Relaxed structures from a DFT study of cleavage through a sheet of Sb on Cu sites in the (111) plane of Cu (Fm-3m); 4.52 Sb per nm² or 1 per 4 primitive cells of the plane, neutral cell, cut between atomic planes 2.06 Å apart

They can include metastable forms, forms that only their symmetry keeps from distorting, and reference structures, such as a clean host or a free molecule. Many lattices were held, and may come from another functional. Learned potentials proposed many of the starting structures, and made any amorphous part.

A slab (27 Cu and 1 Sb atoms), relaxed in r2SCAN with the first 4 atoms held:
28
Lattice="5.0534 0 0 2.5267 4.3764 0 0 0 24.9" pbc="T T F"
Cu 1.263 0.729 12.439
Cu 3.79 0.729 12.439
Cu 2.527 2.917 12.439
Cu 5.053 2.917 12.439
Cu 1.263 0.729 6.29
Cu 3.79 0.729 6.291
Cu 2.527 2.917 6.291
Cu 5.053 2.917 6.291
Cu 2.526 1.458 8.333
Cu 5.054 1.458 8.333
Cu 3.79 3.647 8.333
Cu 6.317 3.647 8.334
Cu 0 0 10.385
Cu 2.527 0 10.385
Cu 1.263 2.188 10.385
Cu 3.79 2.188 10.383
Cu 2.523 1.456 14.493
Cu 5.057 1.456 14.493
Cu 6.317 3.647 14.518
Cu 3.79 3.651 14.493
Cu 3.79 2.188 16.52
Cu 0.012 0.007 16.564
Cu 2.514 0.007 16.564
Cu 1.263 2.174 16.564
Cu 3.79 0.729 18.586
Cu 2.527 2.917 18.586
Cu 5.053 2.917 18.586
Sb 1.263 0.729 19.388

A periodic cell of the crystal with a sheet of the guest (Cu27Sb), relaxed in r2SCAN with its height free:
{"group": "R-3m", "cell": {"a": 5.053, "c": 44.186}, "sites": [["Cu", "6c", 0, 0, 0.1433], ["Cu", "6c", 0, 0, 0.2839], ["Cu", "6c", 0, 0, 0.4304], ["Cu", "9e", 0, 0.5, 0], ["Cu", "18h", 0.0003, 0.5001, 0.8566], ["Cu", "18h", 0.0007, 0.5003, 0.43], ["Cu", "18h", 0.0061, 0.5031, 0.2829], ["Sb", "3a", 0, 0, 0]]}
